Relaxed point defects in Mn4AlSi3N8 (P1)

Each is one defect in a periodic cell, named by the atoms that it adds and removes. Nearby atoms may have rearranged, and its site needn't be the most stable one. Unless it was free, the lattice is the bulk crystal's, which may come from another functional.

One N vacancy (Al4Mn16N31Si12, net moment 0.1 μB), relaxed in r2SCAN:
63
Lattice="5.3121 6.4872 -4.9712 -5.3172 -6.4848 -4.9736 -5.3331 6.5021 4.9684" pbc="T T T"
N 0.262 0.589 -8.156
N -2.067 -1.038 -7.963
Mn -0.423 2.416 -7.508
N -2.962 -2.622 -5.754
N -2.988 3.858 -5.737
N 2.365 3.869 -5.733
N -3.145 1.012 -5.474
N -0.611 2.31 -5.438
Mn -4.95 4.158 -5.093
Mn 3.165 5.689 -5.074
Al -4.922 -5.669 -5.022
Mn -4.907 -2.447 -5.016
Mn -2.242 -0.8 -5
Al -4.944 0.817 -4.98
Al 0.381 0.792 -4.957
Si -2.284 2.443 -5.003
Mn 0.402 4.035 -5.01
Mn -2.287 5.693 -5.03
N -2.411 2.642 -3.266
N -5.041 0.617 -3.118
N 0.285 0.599 -3.069
N 0.266 7.109 -3.115
N -4.744 4.277 -3.005
N 0.584 4.273 -2.954
N -2.088 5.46 -2.953
N -4.724 -2.225 -2.946
N -7.389 -1.033 -2.95
N -2.058 -1.028 -2.881
Mn -5.745 2.441 -2.55
Mn -0.436 2.442 -2.563
Si -3.04 -2.439 -2.486
Mn -3.071 0.805 -2.533
Si -3.066 4.062 -2.513
Si 2.277 4.063 -2.505
Si -5.716 5.659 -2.477
Si -0.396 5.666 -2.451
Mn -3.093 7.295 -2.543
Mn 2.247 7.282 -2.55
Mn -0.439 8.924 -2.532
Si -5.699 -0.827 -2.45
N -2.995 3.848 -0.788
N -5.664 5.779 -0.764
N -5.67 -0.728 -0.734
N -0.358 5.767 -0.736
N -8.467 1.03 -0.519
N -3.131 0.99 -0.476
N -5.928 2.324 -0.499
N -0.621 2.3 -0.518
N -3.151 7.52 -0.475
N -0.601 8.847 -0.472
Mn -2.278 5.681 -0.054
Al -4.945 0.805 -0.004
Si -2.286 2.448 -0.042
Si -7.596 2.468 -0.047
Mn -4.923 4.058 -0.009
Si -2.278 8.953 -0.027
N -2.396 2.649 1.701
N -7.724 2.658 1.698
N -2.405 9.145 1.711
N -4.738 4.279 2.095
Mn -3.052 7.293 2.409
Si -3.034 4.058 2.484
Si -5.707 5.669 2.584
